Relaxed surfaces of BiNO4 (Aem2)

Miller indices refer to the conventional cell with roughly a = 10.5 Å, b = 5.8 Å, c = 5.9 Å. A slab's termination, or an adsorbate's site, needn't be the most stable one. Unless it was free, the lattice is the bulk crystal's, which may come from another functional.

A (100) slab (4 Bi, 4 N and 16 O atoms), relaxed in r2SCAN+rVV10:
24
Lattice="4.0748 0 0 -0.0003 4.0748 0 0 0 32.6272" pbc="T T F"
O 1.22 0.817 7.164
N 1.666 0.371 8.176
O 2.697 0.87 8.773
O 1.167 3.415 8.773
Bi 3.102 3.01 10.384
O 3.272 0.802 11.596
O 1.235 2.84 11.596
Bi 1.064 0.973 12.808
O 3.192 1.393 14.403
O 0.645 2.92 14.403
N 3.673 2.439 14.979
O 3.195 2.918 15.961
O 1.157 0.88 16.666
N 1.636 0.402 17.648
O 2.682 0.882 18.224
O 1.155 3.43 18.224
Bi 3.101 3.011 19.819
O 3.273 0.803 21.031
O 1.234 2.839 21.031
Bi 1.065 0.972 22.243
O 3.205 1.377 23.854
O 0.66 2.907 23.854
N 3.704 2.409 24.451
O 3.257 2.855 25.463
